Relaxed structures: amorphous CaTiO3 on 4H-SiC

The learned potential PET-MAD made the insulator by melting and quenching. DFT then relaxed each cell, the stacks only partly.

A periodic stack with two interfaces, and hydrogen caps where the channel is cut (C120Ca20H24O72Si120Ti20), relaxed in r2SCAN:
376
Lattice="9.2284 5.328 0 -9.2284 5.328 0 0 0 46.5367" pbc="T T T"
Si 4.623 2.676 0.001
Si -1.523 7.978 0.041
Si 1.556 7.98 0.026
Si -6.156 5.336 0.423
C 0.011 1.774 0.584
C -4.614 4.412 0.581
C 1.53 4.418 0.578
C 4.604 4.446 0.628
C 7.688 4.441 0.607
C -1.548 4.456 0.593
C -3.072 7.102 0.606
C 0.015 7.093 0.62
C 3.073 7.098 0.643
C 6.157 7.093 0.629
C 3.093 1.785 0.675
C 1.528 9.767 0.658
Si -0.002 1.78 2.487
Si -4.605 4.428 2.543
Si -1.535 4.448 2.479
Si 1.53 4.435 2.48
Si 4.615 4.444 2.505
Si 7.684 4.446 2.504
Si -3.068 7.104 2.502
Si 0.004 7.091 2.504
Si 3.076 7.095 2.515
Si 6.151 7.096 2.501
Si 3.077 1.788 2.568
Si 1.528 9.765 2.57
C -1.538 0.888 3.142
C 1.538 0.888 3.142
C -6.152 3.552 3.142
C -3.076 3.552 3.142
C 0 3.552 3.142
C 3.076 3.552 3.142
C 6.152 3.552 3.142
C -4.614 6.216 3.142
C -1.538 6.216 3.142
C 1.538 6.216 3.142
C 4.614 6.216 3.142
C 0 8.88 3.142
Si -1.538 0.888 5.036
Si 1.538 0.888 5.036
Si -6.152 3.552 5.036
Si -3.076 3.552 5.036
Si 0 3.552 5.036
Si 3.076 3.552 5.036
Si 6.152 3.552 5.036
Si -4.614 6.216 5.036
Si -1.538 6.216 5.036
Si 1.538 6.216 5.036
Si 4.614 6.216 5.036
Si 0 8.88 5.036
C -3.076 1.776 5.666
C 0 1.776 5.666
C 3.076 1.776 5.666
C -7.69 4.44 5.666
C -4.614 4.44 5.666
C -1.538 4.44 5.666
C 1.538 4.44 5.666
C 4.614 4.44 5.666
C 7.69 4.44 5.666
C -3.076 7.104 5.666
C 0 7.104 5.666
C 3.076 7.104 5.666
Si -3.076 1.776 7.554
Si 0 1.776 7.554
Si 3.076 1.776 7.554
Si -7.69 4.44 7.554
Si -4.614 4.44 7.554
Si -1.538 4.44 7.554
Si 1.538 4.44 7.554
Si 4.614 4.44 7.554
Si 7.69 4.44 7.554
Si -3.076 7.104 7.554
Si 0 7.104 7.554
Si 3.076 7.104 7.554
C 0 0 8.178
C -4.614 2.664 8.178
C -1.538 2.664 8.178
C 1.538 2.664 8.178
C 4.614 2.664 8.178
C -6.152 5.328 8.178
C -3.076 5.328 8.178
C 0 5.328 8.178
C 3.076 5.328 8.178
C 6.152 5.328 8.178
C -1.538 7.992 8.178
C 1.538 7.992 8.178
Si 0 0 10.071
Si -4.614 2.664 10.071
Si -1.538 2.664 10.071
Si 1.538 2.664 10.071
Si 4.614 2.664 10.071
Si -6.152 5.328 10.071
Si -3.076 5.328 10.071
Si 0 5.328 10.071
Si 3.076 5.328 10.071
Si 6.152 5.328 10.071
Si -1.538 7.992 10.071
Si 1.538 7.992 10.071
C -3.076 1.776 10.702
C 0 1.776 10.702
C 3.076 1.776 10.702
C -7.69 4.44 10.702
C -4.614 4.44 10.702
C -1.538 4.44 10.702
C 1.538 4.44 10.702
C 4.614 4.44 10.702
C 7.69 4.44 10.702
C -3.076 7.104 10.702
C 0 7.104 10.702
C 3.076 7.104 10.702
H -3.076 1.776 11.772
H 0 1.776 11.772
H 3.076 1.776 11.772
H -7.69 4.44 11.772
H -4.614 4.44 11.772
H -1.538 4.44 11.772
H 1.538 4.44 11.772
H 4.614 4.44 11.772
H 7.69 4.44 11.772
H -3.076 7.104 11.772
H 0 7.104 11.772
H 3.076 7.104 11.772
H -3.076 1.776 15.632
H 0 1.776 15.632
H 3.076 1.776 15.632
H -7.69 4.44 15.632
H -4.614 4.44 15.632
H -1.538 4.44 15.632
H 1.538 4.44 15.632
H 4.614 4.44 15.632
H 7.69 4.44 15.632
H -3.076 7.104 15.632
H 0 7.104 15.632
H 3.076 7.104 15.632
C -3.076 1.776 16.702
C 0 1.776 16.702
C 3.076 1.776 16.702
C -7.69 4.44 16.702
C -4.614 4.44 16.702
C -1.538 4.44 16.702
C 1.538 4.44 16.702
C 4.614 4.44 16.702
C 7.69 4.44 16.702
C -3.076 7.104 16.702
C 0 7.104 16.702
C 3.076 7.104 16.702
Si 0 0 17.333
Si -4.614 2.664 17.333
Si -1.538 2.664 17.333
Si 1.538 2.664 17.333
Si 4.614 2.664 17.333
Si -6.152 5.328 17.333
Si -3.076 5.328 17.333
Si 0 5.328 17.333
Si 3.076 5.328 17.333
Si 6.152 5.328 17.333
Si -1.538 7.992 17.333
Si 1.538 7.992 17.333
C 0 0 19.227
C -4.614 2.664 19.227
C -1.538 2.664 19.227
C 1.538 2.664 19.227
C 4.614 2.664 19.227
C -6.152 5.328 19.227
C -3.076 5.328 19.227
C 0 5.328 19.227
C 3.076 5.328 19.227
C 6.152 5.328 19.227
C -1.538 7.992 19.227
C 1.538 7.992 19.227
Si -3.076 1.776 19.85
Si 0 1.776 19.85
Si 3.076 1.776 19.85
Si -7.69 4.44 19.85
Si -4.614 4.44 19.85
Si -1.538 4.44 19.85
Si 1.538 4.44 19.85
Si 4.614 4.44 19.85
Si 7.69 4.44 19.85
Si -3.076 7.104 19.85
Si 0 7.104 19.85
Si 3.076 7.104 19.85
C -3.076 1.776 21.738
C 0 1.776 21.738
C 3.076 1.776 21.738
C -7.69 4.44 21.738
C -4.614 4.44 21.738
C -1.538 4.44 21.738
C 1.538 4.44 21.738
C 4.614 4.44 21.738
C 7.69 4.44 21.738
C -3.076 7.104 21.738
C 0 7.104 21.738
C 3.076 7.104 21.738
Si -1.538 0.888 22.369
Si 1.538 0.888 22.369
Si -6.152 3.552 22.369
Si -3.076 3.552 22.369
Si 0 3.552 22.369
Si 3.076 3.552 22.369
Si 6.152 3.552 22.369
Si -4.614 6.216 22.369
Si -1.538 6.216 22.369
Si 1.538 6.216 22.369
Si 4.614 6.216 22.369
Si 0 8.88 22.369
C -1.538 0.888 24.262
C 1.538 0.888 24.262
C -6.152 3.552 24.262
C -3.076 3.552 24.262
C 0 3.552 24.262
C 3.076 3.552 24.262
C 6.152 3.552 24.262
C -4.614 6.216 24.262
C -1.538 6.216 24.262
C 1.538 6.216 24.262
C 4.614 6.216 24.262
C 0 8.88 24.262
Si 0.001 1.767 24.928
Si 3.071 1.774 24.924
Si -7.685 4.446 24.902
Si -4.612 4.44 24.886
Si -1.536 4.434 24.866
Si 1.542 4.442 24.89
Si 4.619 4.433 24.895
Si 7.687 4.444 24.909
Si -3.081 7.109 24.888
Si -0.002 7.104 24.879
Si 3.074 7.107 24.875
Si 6.151 7.1 24.897
C -1.532 4.429 26.715
C 3.071 7.115 26.75
C -0.007 1.754 26.837
C 3.057 1.774 26.823
C -7.667 4.439 26.789
C -4.594 4.444 26.774
C 4.628 4.421 26.779
C 7.684 4.446 26.84
C 1.551 4.461 26.776
C -3.089 7.117 26.772
C -0.008 7.105 26.763
C 6.139 7.098 26.785
Si -4.624 2.674 27.347
Si -3.04 5.331 27.325
Si -0.016 5.309 27.332
Si -1.552 2.682 27.449
Si 3.114 5.34 27.356
Si 6.124 5.336 27.429
Si -1.549 7.982 27.363
Si 1.538 7.994 27.37
Si 1.51 2.696 27.459
Si 4.588 2.65 27.476
Si -6.12 5.317 27.464
Si 0.036 10.615 27.471
O -1.641 2.752 29.033
O -0.123 5.308 28.98
O -2.896 5.428 28.96
O 3.296 5.462 28.977
O 1.472 8.01 29.01
O 4.541 7.992 29.026
O 1.457 2.876 29.062
O -5.971 5.266 29.078
O 6.028 5.403 29.138
O -1.534 7.909 29.067
O -4.649 7.966 29.107
O 0.057 10.389 29.121
Ti -1.451 6.225 29.968
Ti 4.635 6.49 30.073
Ca 2.776 1.723 30.289
Ca 1.63 4.932 30.334
Ti 0.441 8.751 30.33
Ca -1.305 1.133 30.352
Ca -4.306 4.518 30.451
Ca -3.161 8.762 30.522
O 0.035 7.001 31.023
O 5.811 7.138 31.287
O 3.247 6.225 31.387
O -1.131 9.554 31.446
O -2.432 6.064 31.451
O 1.558 9.34 31.623
O 2.019 3.303 31.94
O -5.742 5.865 32.165
O -0.045 1.242 32.343
O 5.051 3.764 32.477
Ti 0.66 2.847 33.013
O -5.356 3.223 33.035
Ti -6.583 4.588 33.083
Ca -0.713 6.507 33.103
Ti 3.235 6.781 33.113
Ti -0.607 10.208 33.088
Ca -2.994 2.465 33.43
O -0.615 4.104 33.352
Ca 3.633 2.323 33.647
Ti 5.756 4.509 33.903
O 7.235 5.795 33.879
O 1.657 6.806 33.913
O -1.806 8.619 34.016
O 4.614 6.07 34.071
O 0.91 9.843 34.162
O 1.537 2.498 34.514
O -5.854 5.366 34.846
O -3.065 4.112 34.959
O 5.059 3.399 35.188
O -0.852 6.644 35.502
Ca -0.9 4.336 35.649
Ti -2.311 7.747 35.715
Ti -4.35 4.895 35.866
Ca -7.929 6.071 35.881
Ca 1.098 7.789 35.928
O -3.581 6.466 36.397
O -0.521 2.043 36.753
O -2.134 8.879 37.047
O -4.749 3.642 37.165
Ca 4.803 3.634 37.443
O 0.766 9.716 37.442
O 2.158 2.068 37.533
O 2.516 6.846 37.547
O 0.178 4.669 37.634
O 5.313 5.904 37.667
Ti 4.196 7.3 37.933
Ti 0.41 2.953 38.033
Ca 7.587 5.698 37.967
Ti 2.712 1.899 39.247
Ca 1.272 5.838 39.222
O -4.778 7.497 39.25
Ti 0.969 9.613 39.204
O -0.471 2.409 39.509
O 1.842 3.482 39.659
O -6.983 5.525 39.849
O 4.282 7.511 39.779
O 0.769 7.94 39.939
O -0.682 9.965 39.916
Ca -3.993 6.141 40.851
Ti 0.31 3.395 41.093
O 0.075 5.151 41.183
Ti -0.734 8.424 41.167
O -2.24 7.496 41.33
Ti 4.765 7.72 41.503
O -3.994 4.102 41.96
O -0.947 2.787 42.163
O 1.75 3.408 42.392
O 5.832 6.537 42.397
O 0.416 7.725 42.543
O 3.409 7.153 42.58
O -1.133 9.59 42.647
O -5.331 6.77 42.662
O 4.223 4.372 42.928
Ca 1.476 5.783 43.109
Ca -3.131 8.491 43.344
Ca -1.344 1.071 43.422
Ti 3.087 2.847 43.474
Ca -1.629 4.417 43.497
Ti 4.551 6.018 43.73
Ca -5.111 4.59 43.809
Ti -0.026 8.75 43.981
O -3.25 5.312 44.846
O -0.008 5.354 44.813
O 1.819 2.46 44.883
O -1.565 2.689 44.908
O 4.543 2.663 44.937
O 6.058 5.333 44.856
O 3.06 5.433 44.901
O 4.584 7.84 44.877
O -1.445 8.007 44.908
O 1.509 8.158 44.934
O 0.069 10.492 44.887
Si -0.001 5.317 46.428
Si -0.001 0.006 46.524
Si 1.561 2.637 46.472
Si -1.547 2.676 46.499
Si -3.077 5.339 46.456
Si 3.055 5.329 46.529
Si 6.135 5.328 46.513
Si 4.618 7.921 46.499

A periodic stack with two interfaces, and hydrogen caps where the channel is cut (C120Ca20H24O72Si120Ti20), relaxed in r2SCAN:
376
Lattice="9.2284 5.328 0 -9.2284 5.328 0 0 0 46.4403" pbc="T T T"
Si -1.595 7.976 0.023
Si 1.491 7.997 0.011
Si 3.059 5.289 0.075
Si 6.142 5.313 0.053
Si -4.634 7.962 0.104
C -1.541 4.441 0.543
C -0.01 1.77 0.574
C 3.051 1.765 0.629
C -4.629 4.43 0.555
C 1.528 4.434 0.65
C -0.04 7.114 0.633
C 3.058 7.097 0.593
C 6.137 7.105 0.573
C -1.55 9.76 0.611
C 1.521 9.774 0.621
C 4.614 4.426 0.674
C -3.096 7.088 0.678
Si -3.078 1.778 2.491
Si -0.001 1.775 2.479
Si 3.067 1.772 2.513
Si -7.694 4.444 2.504
Si -4.617 4.435 2.483
Si -1.536 4.439 2.474
Si 1.533 4.437 2.514
Si 4.615 4.437 2.544
Si -3.076 7.097 2.541
Si -0.009 7.104 2.51
Si 3.074 7.104 2.498
Si -1.536 9.767 2.511
C -1.538 0.888 3.142
C 1.538 0.888 3.142
C -6.152 3.552 3.142
C -3.076 3.552 3.142
C 0 3.552 3.142
C 3.076 3.552 3.142
C 6.152 3.552 3.142
C -4.614 6.216 3.142
C -1.538 6.216 3.142
C 1.538 6.216 3.142
C 4.614 6.216 3.142
C 0 8.88 3.142
Si -1.538 0.888 5.036
Si 1.538 0.888 5.036
Si -6.152 3.552 5.036
Si -3.076 3.552 5.036
Si 0 3.552 5.036
Si 3.076 3.552 5.036
Si 6.152 3.552 5.036
Si -4.614 6.216 5.036
Si -1.538 6.216 5.036
Si 1.538 6.216 5.036
Si 4.614 6.216 5.036
Si 0 8.88 5.036
C -3.076 1.776 5.666
C 0 1.776 5.666
C 3.076 1.776 5.666
C -7.69 4.44 5.666
C -4.614 4.44 5.666
C -1.538 4.44 5.666
C 1.538 4.44 5.666
C 4.614 4.44 5.666
C 7.69 4.44 5.666
C -3.076 7.104 5.666
C 0 7.104 5.666
C 3.076 7.104 5.666
Si -3.076 1.776 7.554
Si 0 1.776 7.554
Si 3.076 1.776 7.554
Si -7.69 4.44 7.554
Si -4.614 4.44 7.554
Si -1.538 4.44 7.554
Si 1.538 4.44 7.554
Si 4.614 4.44 7.554
Si 7.69 4.44 7.554
Si -3.076 7.104 7.554
Si 0 7.104 7.554
Si 3.076 7.104 7.554
C 0 0 8.178
C -4.614 2.664 8.178
C -1.538 2.664 8.178
C 1.538 2.664 8.178
C 4.614 2.664 8.178
C -6.152 5.328 8.178
C -3.076 5.328 8.178
C 0 5.328 8.178
C 3.076 5.328 8.178
C 6.152 5.328 8.178
C -1.538 7.992 8.178
C 1.538 7.992 8.178
Si 0 0 10.071
Si -4.614 2.664 10.071
Si -1.538 2.664 10.071
Si 1.538 2.664 10.071
Si 4.614 2.664 10.071
Si -6.152 5.328 10.071
Si -3.076 5.328 10.071
Si 0 5.328 10.071
Si 3.076 5.328 10.071
Si 6.152 5.328 10.071
Si -1.538 7.992 10.071
Si 1.538 7.992 10.071
C -3.076 1.776 10.702
C 0 1.776 10.702
C 3.076 1.776 10.702
C -7.69 4.44 10.702
C -4.614 4.44 10.702
C -1.538 4.44 10.702
C 1.538 4.44 10.702
C 4.614 4.44 10.702
C 7.69 4.44 10.702
C -3.076 7.104 10.702
C 0 7.104 10.702
C 3.076 7.104 10.702
H -3.076 1.776 11.772
H 0 1.776 11.772
H 3.076 1.776 11.772
H -7.69 4.44 11.772
H -4.614 4.44 11.772
H -1.538 4.44 11.772
H 1.538 4.44 11.772
H 4.614 4.44 11.772
H 7.69 4.44 11.772
H -3.076 7.104 11.772
H 0 7.104 11.772
H 3.076 7.104 11.772
H -3.076 1.776 15.632
H 0 1.776 15.632
H 3.076 1.776 15.632
H -7.69 4.44 15.632
H -4.614 4.44 15.632
H -1.538 4.44 15.632
H 1.538 4.44 15.632
H 4.614 4.44 15.632
H 7.69 4.44 15.632
H -3.076 7.104 15.632
H 0 7.104 15.632
H 3.076 7.104 15.632
C -3.076 1.776 16.702
C 0 1.776 16.702
C 3.076 1.776 16.702
C -7.69 4.44 16.702
C -4.614 4.44 16.702
C -1.538 4.44 16.702
C 1.538 4.44 16.702
C 4.614 4.44 16.702
C 7.69 4.44 16.702
C -3.076 7.104 16.702
C 0 7.104 16.702
C 3.076 7.104 16.702
Si 0 0 17.333
Si -4.614 2.664 17.333
Si -1.538 2.664 17.333
Si 1.538 2.664 17.333
Si 4.614 2.664 17.333
Si -6.152 5.328 17.333
Si -3.076 5.328 17.333
Si 0 5.328 17.333
Si 3.076 5.328 17.333
Si 6.152 5.328 17.333
Si -1.538 7.992 17.333
Si 1.538 7.992 17.333
C 0 0 19.227
C -4.614 2.664 19.227
C -1.538 2.664 19.227
C 1.538 2.664 19.227
C 4.614 2.664 19.227
C -6.152 5.328 19.227
C -3.076 5.328 19.227
C 0 5.328 19.227
C 3.076 5.328 19.227
C 6.152 5.328 19.227
C -1.538 7.992 19.227
C 1.538 7.992 19.227
Si -3.076 1.776 19.85
Si 0 1.776 19.85
Si 3.076 1.776 19.85
Si -7.69 4.44 19.85
Si -4.614 4.44 19.85
Si -1.538 4.44 19.85
Si 1.538 4.44 19.85
Si 4.614 4.44 19.85
Si 7.69 4.44 19.85
Si -3.076 7.104 19.85
Si 0 7.104 19.85
Si 3.076 7.104 19.85
C -3.076 1.776 21.738
C 0 1.776 21.738
C 3.076 1.776 21.738
C -7.69 4.44 21.738
C -4.614 4.44 21.738
C -1.538 4.44 21.738
C 1.538 4.44 21.738
C 4.614 4.44 21.738
C 7.69 4.44 21.738
C -3.076 7.104 21.738
C 0 7.104 21.738
C 3.076 7.104 21.738
Si -1.538 0.888 22.369
Si 1.538 0.888 22.369
Si -6.152 3.552 22.369
Si -3.076 3.552 22.369
Si 0 3.552 22.369
Si 3.076 3.552 22.369
Si 6.152 3.552 22.369
Si -4.614 6.216 22.369
Si -1.538 6.216 22.369
Si 1.538 6.216 22.369
Si 4.614 6.216 22.369
Si 0 8.88 22.369
C -1.538 0.888 24.262
C 1.538 0.888 24.262
C -6.152 3.552 24.262
C -3.076 3.552 24.262
C 0 3.552 24.262
C 3.076 3.552 24.262
C 6.152 3.552 24.262
C -4.614 6.216 24.262
C -1.538 6.216 24.262
C 1.538 6.216 24.262
C 4.614 6.216 24.262
C 0 8.88 24.262
Si -3.071 1.775 24.885
Si -0.002 1.777 24.919
Si 3.081 1.782 24.908
Si -7.685 4.438 24.883
Si -4.615 4.432 24.876
Si -1.532 4.439 24.889
Si 1.533 4.436 24.896
Si 4.612 4.448 24.89
Si -3.071 7.104 24.874
Si 0.009 7.113 24.913
Si 3.08 7.099 24.911
Si -1.537 9.765 24.887
C -7.658 4.45 26.745
C -3.057 1.782 26.775
C 3.11 1.801 26.845
C -4.603 4.422 26.753
C 1.52 4.43 26.791
C -1.522 4.453 26.794
C 4.616 4.47 26.78
C -3.051 7.101 26.751
C 0.038 7.136 26.848
C 3.094 7.083 26.828
C -1.536 9.761 26.759
C 0 1.775 26.852
Si -3.08 5.334 27.33
Si -1.554 2.679 27.44
Si 4.693 2.708 27.385
Si -6.129 5.32 27.376
Si 6.176 5.34 27.365
Si 0.005 5.355 27.414
Si -1.534 8 27.419
Si 4.638 7.973 27.409
Si 0.021 10.606 27.425
Si 1.544 2.665 27.451
Si 3.048 5.292 27.457
Si 1.611 8.047 27.458
O 4.941 2.859 29.005
O -6.057 5.282 29.008
O -3.119 5.253 28.99
O 6.182 5.324 29.039
O 0.053 10.456 29.004
O -4.495 2.657 29.069
O 1.532 2.719 29.143
O -1.727 2.773 29.109
O 2.859 5.132 29.089
O 0.035 5.401 29.108
O -1.621 8.008 29.058
O 1.784 8.169 29.098
Ti -3.148 3.802 30.003
Ti 6.298 3.831 30.065
Ti 1.18 4.412 30.158
Ca -0.147 1.386 30.361
Ti -6.419 4.032 30.447
Ca -5.684 7.152 30.36
Ca 0.098 7.565 30.48
Ca 3.917 6.222 30.804
O -4.719 3.967 31.156
O 5.153 4.25 31.352
O -7.096 5.512 31.385
O -1.289 9.304 31.383
O 0.201 3.384 31.51
O 1.777 5.459 31.452
O -2.241 4.259 31.595
O 2.134 8.078 31.648
O -3.894 6.615 31.653
O -1.374 1.22 32.39
O 2.944 2.523 32.52
Ti -1.334 2.967 32.82
Ti -3.559 5.282 32.765
Ti -0.708 9.975 32.968
Ti -6.736 6.207 33.145
O 3.884 6.689 33.148
Ca -3.987 8.304 33.225
Ca 1.54 4.142 33.311
Ti 2.007 7.538 33.509
O 0.285 8.416 33.46
O -5.296 5.25 33.707
O -8.461 5.679 33.701
O -3.123 3.288 33.755
O -2.665 6.303 33.933
O 7.135 4.275 34.144
O -0.338 3.206 34.276
O 1.3 6.15 34.409
Ti 4.744 7.597 34.423
O 2.587 1.879 35.036
Ca -0.906 7.21 35.007
O 3.026 8.238 34.976
O 4.662 3.998 35.425
Ca 0.484 1.448 35.656
O 5.483 6.551 35.702
Ti 6.466 4.859 35.776
Ca -5.78 5.046 36.189
Ti 3.465 2.888 36.27
O 7.869 5.857 36.553
Ca 2.18 6.656 36.716
O 0.304 7.79 36.796
O -2.191 8.82 36.839
O -7.922 5.137 37.064
O -4.831 7.004 37.105
Ca -2.239 2.735 37.156
O -4.245 3.702 37.222
O 2.096 3.645 37.296
Ti -0.2 9.448 37.43
O -0.648 4.119 38.287
O 3.312 7.206 38.528
Ca -3.274 7.819 38.544
Ti -4.703 3.064 38.846
Ti 0.912 3.474 38.802
O -0.295 9.332 39.165
O -2.977 2.329 39.354
O 0.259 1.848 39.542
O -2.861 5.956 39.664
O -5.491 4.544 39.755
O -5.051 7.504 39.965
O 1.386 4.446 40.195
Ca -7.825 5.132 40.188
Ca -0.844 5.509 40.438
Ti -1.399 2.126 40.471
Ti -4.441 5.91 40.491
Ca 3.159 3.41 41.482
O -1.276 3.582 41.519
O -1.447 0.923 41.739
O 2.13 1.251 42.057
O -4.463 5.559 42.325
O 2.052 9.189 42.291
O -1.693 6.646 42.458
O 5.251 3.078 42.614
O 4.258 5.486 42.555
Ti -6.231 5.257 42.975
Ca 6.134 6.968 43.348
Ca 0.258 1.685 43.49
Ca -0.124 8.727 43.507
Ca -1.367 4.62 43.639
Ca 2.809 7.019 43.569
Ti -3.046 7.108 43.599
Ti 4.654 4.378 43.958
O -1.563 2.611 44.696
O 4.569 7.894 44.687
O -0.071 10.571 44.746
O 1.574 2.718 44.768
O 6.053 5.244 44.795
O -6.229 5.349 44.767
O 0.172 5.444 44.783
O -3.089 5.55 44.764
O -1.804 7.981 44.8
O 1.407 8.02 44.842
O 3.195 5.161 44.869
O -4.548 7.981 44.896
Si 4.587 7.977 46.333
Si -1.539 2.649 46.366
Si 1.537 2.684 46.367
Si -6.185 5.33 46.423
Si -3.097 5.351 46.423
Si 0.044 5.357 46.38
Si -0.013 10.643 46.382
